Relaxed crystal structures

LiAl5O2N4 (Pmc21), relaxed in r2SCAN:
{"group": "Pmc2_1", "cell": {"a": 3.082, "b": 16.136, "c": 4.959}, "sites": [["Li", "2b", 0.5, 0.0556, 0.521], ["O", "2b", 0.5, 0.0628, 0.9303], ["Al", "2a", 0, 0.1111, 0.0276], ["O", "2a", 0, 0.118, 0.3868], ["Al", "2a", 0, 0.2211, 0.5137], ["N", "2a", 0, 0.2202, 0.894], ["Al", "2b", 0.5, 0.2768, 0.0123], ["N", "2b", 0.5, 0.2773, 0.3946], ["Al", "2b", 0.5, 0.3884, 0.5123], ["N", "2b", 0.5, 0.3879, 0.8944], ["Al", "2a", 0, 0.4442, 0.0124], ["N", "2a", 0, 0.4447, 0.3944]]}

LiAl5O2N4 (P2/m), relaxed in r2SCAN:
{"group": "P2/m", "cell": {"a": 4.988, "b": 3.084, "c": 16.145, "beta": 90.67}, "sites": [["Li", "2n", 0.8118, 0.5, 0.0566], ["O", "2n", 0.2211, 0.5, 0.0635], ["Al", "2m", 0.3212, 0, 0.1109], ["O", "2m", 0.6785, 0, 0.1179], ["Al", "2m", 0.8106, 0, 0.221], ["N", "2m", 0.1899, 0, 0.22], ["Al", "2n", 0.3119, 0.5, 0.276], ["N", "2n", 0.6926, 0.5, 0.2767], ["Al", "2n", 0.8162, 0.5, 0.3881], ["N", "2n", 0.1951, 0.5, 0.3871], ["Al", "2m", 0.3156, 0, 0.4415], ["N", "2m", 0.7004, 0, 0.4422]]}

LiAl5O2N4 (P2/m), relaxed in r2SCAN:
{"group": "P2/m", "cell": {"a": 5.286, "b": 3.075, "c": 15.787, "beta": 90.45}, "sites": [["Li", "2n", 0.823, 0.5, 0.0593], ["O", "2n", 0.2059, 0.5, 0.0657], ["Al", "2m", 0.3257, 0, 0.1065], ["O", "2m", 0.6649, 0, 0.1092], ["Al", "2m", 0.6708, 0, 0.2236], ["N", "2m", 0.3088, 0, 0.2265], ["Al", "2n", 0.1712, 0.5, 0.273], ["N", "2n", 0.8106, 0.5, 0.2701], ["Al", "2n", 0.8208, 0.5, 0.3912], ["N", "2n", 0.1818, 0.5, 0.394], ["Al", "2m", 0.3218, 0, 0.4409], ["N", "2m", 0.6828, 0, 0.4381]]}

Li2Al7O2N6F (I-4m2), relaxed in r2SCAN:
{"group": "I-4m2", "cell": {"a": 3.072, "c": 39.124}, "sites": [["F", "2a", 0, 0, 0], ["Li", "4f", 0, 0.5, 0.0269], ["O", "4e", 0, 0, 0.5579], ["Al", "4f", 0, 0.5, 0.5818], ["N", "4e", 0, 0, 0.1096], ["Al", "4f", 0, 0.5, 0.1376], ["N", "4e", 0, 0, 0.6657], ["Al", "4f", 0, 0.5, 0.6938], ["N", "4e", 0, 0, 0.2219], ["Al", "2c", 0, 0.5, 0.25]]}

LiAl7O2N6 (P2/m), relaxed in r2SCAN:
{"group": "P2/m", "cell": {"a": 5.028, "b": 3.093, "c": 21.514, "beta": 90.55}, "sites": [["Li", "2n", 0.8112, 0.5, 0.0427], ["O", "2n", 0.2203, 0.5, 0.0475], ["Al", "2m", 0.3209, 0, 0.0826], ["O", "2m", 0.6753, 0, 0.0879], ["Al", "2m", 0.8087, 0, 0.1654], ["N", "2m", 0.1844, 0, 0.1644], ["Al", "2n", 0.3067, 0.5, 0.2049], ["N", "2n", 0.6896, 0.5, 0.2054], ["Al", "2n", 0.6735, 0.5, 0.2927], ["N", "2n", 0.2906, 0.5, 0.2924], ["Al", "2m", 0.1719, 0, 0.3322], ["N", "2m", 0.7954, 0, 0.333], ["Al", "2m", 0.6754, 0, 0.4167], ["N", "2m", 0.2988, 0, 0.4159], ["Al", "2n", 0.1799, 0.5, 0.4561], ["N", "2n", 0.7974, 0.5, 0.4564]]}

NaAl7O2N6 (P2/m), relaxed in r2SCAN:
{"group": "P2/m", "cell": {"a": 5.064, "b": 3.099, "c": 22.363, "beta": 91.28}, "sites": [["Na", "2n", 0.7736, 0.5, 0.0425], ["O", "2n", 0.2251, 0.5, 0.0611], ["Al", "2m", 0.3052, 0, 0.0992], ["O", "2m", 0.6522, 0, 0.1061], ["Al", "2m", 0.7925, 0, 0.1791], ["N", "2m", 0.1669, 0, 0.177], ["Al", "2n", 0.2941, 0.5, 0.2163], ["N", "2n", 0.6749, 0.5, 0.2176], ["Al", "2n", 0.6617, 0.5, 0.3014], ["N", "2n", 0.28, 0.5, 0.3005], ["Al", "2m", 0.1621, 0, 0.3387], ["N", "2m", 0.7871, 0, 0.3398], ["Al", "2m", 0.6704, 0, 0.4202], ["N", "2m", 0.295, 0, 0.4193], ["Al", "2n", 0.1766, 0.5, 0.4577], ["N", "2n", 0.7959, 0.5, 0.4581]]}

NaAl7ON7H (C2/m), relaxed in r2SCAN:
{"group": "C2/m", "cell": {"a": 44.818, "b": 3.126, "c": 5.078, "beta": 92.36}, "sites": [["Na", "4i", 0.7275, 0, 0.3045], ["H", "4i", 0.7413, 0, 0.9161], ["N", "4i", 0.7231, 0, 0.7932], ["Al", "4i", 0.2004, 0, 0.7295], ["O", "4i", 0.1951, 0, 0.3832], ["Al", "4i", 0.1592, 0, 0.232], ["N", "4i", 0.1612, 0, 0.8579], ["Al", "4i", 0.6415, 0, 0.7265], ["N", "4i", 0.6403, 0, 0.3457], ["Al", "4i", 0.5986, 0, 0.3546], ["N", "4i", 0.5993, 0, 0.7367], ["Al", "4i", 0.0804, 0, 0.8513], ["N", "4i", 0.0797, 0, 0.2261], ["Al", "4i", 0.0396, 0, 0.3362], ["N", "4i", 0.0401, 0, 0.7116], ["Al", "4i", 0.5212, 0, 0.8272], ["N", "4i", 0.5209, 0, 0.2075]]}

NaAl5ON5H (C2/m), relaxed in r2SCAN:
{"group": "C2/m", "cell": {"a": 34.246, "b": 3.136, "c": 5.111, "beta": 93.45}, "sites": [["Na", "4i", 0.2194, 0, 0.2955], ["H", "4i", 0.239, 0, 0.9134], ["N", "4i", 0.2142, 0, 0.7961], ["Al", "4i", 0.6855, 0, 0.7234], ["O", "4i", 0.6789, 0, 0.3733], ["Al", "4i", 0.6278, 0, 0.3707], ["N", "4i", 0.6305, 0, 0.7554], ["Al", "4i", 0.1057, 0, 0.867], ["N", "4i", 0.1036, 0, 0.2393], ["Al", "4i", 0.0512, 0, 0.3442], ["N", "4i", 0.0527, 0, 0.7192], ["Al", "4i", 0.528, 0, 0.833], ["N", "4i", 0.5271, 0, 0.2116]]}

LiAl3ON3H (C2/m), relaxed in r2SCAN:
{"group": "C2/m", "cell": {"a": 22.703, "b": 3.13, "c": 5.023, "beta": 88.36}, "sites": [["Li", "4i", 0.1894, 0, 0.6421], ["H", "4i", 0.2395, 0, 0.1798], ["N", "4i", 0.1963, 0, 0.2404], ["Al", "4i", 0.6586, 0, 0.142], ["O", "4i", 0.6511, 0, 0.7861], ["Al", "4i", 0.5779, 0, 0.6659], ["N", "4i", 0.5804, 0, 0.2891], ["Al", "4i", 0.0423, 0, 0.1742], ["N", "4i", 0.0406, 0, 0.7903]]}

LiAl7O2N6 (P2/m), relaxed in PBEsol:
{"group": "P2/m", "cell": {"a": 4.989, "b": 3.097, "c": 21.581, "beta": 90.51}, "sites": [["Li", "2n", 0.8109, 0.5, 0.0425], ["O", "2n", 0.2194, 0.5, 0.0475], ["Al", "2m", 0.3195, 0, 0.0832], ["O", "2m", 0.6781, 0, 0.0881], ["Al", "2m", 0.8078, 0, 0.1656], ["N", "2m", 0.1876, 0, 0.1649], ["Al", "2n", 0.308, 0.5, 0.2071], ["N", "2n", 0.6898, 0.5, 0.2074], ["Al", "2n", 0.8109, 0.5, 0.2907], ["N", "2n", 0.1926, 0.5, 0.2904], ["Al", "2m", 0.3134, 0, 0.3321], ["N", "2m", 0.6943, 0, 0.3326], ["Al", "2m", 0.8164, 0, 0.4161], ["N", "2m", 0.196, 0, 0.4154], ["Al", "2n", 0.315, 0.5, 0.4561], ["N", "2n", 0.7011, 0.5, 0.4566]]}

LiAl7O2N6 (Pmc21), relaxed in r2SCAN:
{"group": "Pmc2_1", "cell": {"a": 3.089, "b": 21.514, "c": 4.965}, "sites": [["Li", "2b", 0.5, 0.0417, 0.521], ["O", "2b", 0.5, 0.0471, 0.9306], ["Al", "2a", 0, 0.0832, 0.0278], ["O", "2a", 0, 0.0883, 0.3866], ["Al", "2a", 0, 0.1657, 0.5137], ["N", "2a", 0, 0.165, 0.8939], ["Al", "2b", 0.5, 0.2073, 0.0123], ["N", "2b", 0.5, 0.2077, 0.3945], ["Al", "2b", 0.5, 0.291, 0.5123], ["N", "2b", 0.5, 0.2907, 0.8943], ["Al", "2a", 0, 0.3328, 0.0124], ["N", "2a", 0, 0.333, 0.3943], ["Al", "2a", 0, 0.4164, 0.5124], ["N", "2a", 0, 0.4162, 0.8943], ["Al", "2b", 0.5, 0.4582, 0.0124], ["N", "2b", 0.5, 0.4584, 0.3943]]}

LiAl7O2N6 (P-3m1), relaxed in r2SCAN:
{"group": "P-3m1", "cell": {"a": 3.077, "c": 19.582}, "sites": [["Al", "1a", 0, 0, 0], ["O", "2d", "1/3", "2/3", 0.0472], ["Al", "2d", "1/3", "2/3", 0.1441], ["N", "2d", "1/3", "2/3", 0.8325], ["Al", "2d", "1/3", "2/3", 0.7312], ["N", "2d", "1/3", "2/3", 0.2927], ["Al", "2d", "1/3", "2/3", 0.3936], ["N", "2d", "1/3", "2/3", 0.5791], ["Li", "1b", 0, 0, 0.5]]}

LiAl7O2N6 (Pbam), relaxed in r2SCAN:
{"group": "Pbam", "cell": {"a": 4.969, "b": 43.032, "c": 3.089}, "sites": [["Li", "4h", 0.8092, 0.0212, 0.5], ["O", "4h", 0.2187, 0.0239, 0.5], ["Al", "4g", 0.3166, 0.0417, 0], ["O", "4g", 0.6749, 0.0442, 0], ["Al", "4g", 0.8025, 0.0829, 0], ["N", "4g", 0.1824, 0.0826, 0], ["Al", "4h", 0.3009, 0.1037, 0.5], ["N", "4h", 0.683, 0.1039, 0.5], ["Al", "4h", 0.801, 0.1455, 0.5], ["N", "4h", 0.1827, 0.1454, 0.5], ["Al", "4g", 0.301, 0.1664, 0], ["N", "4g", 0.6827, 0.1665, 0], ["Al", "4g", 0.8011, 0.2082, 0], ["N", "4g", 0.1828, 0.2081, 0], ["Al", "4h", 0.3011, 0.2291, 0.5], ["N", "4h", 0.6828, 0.2292, 0.5]]}
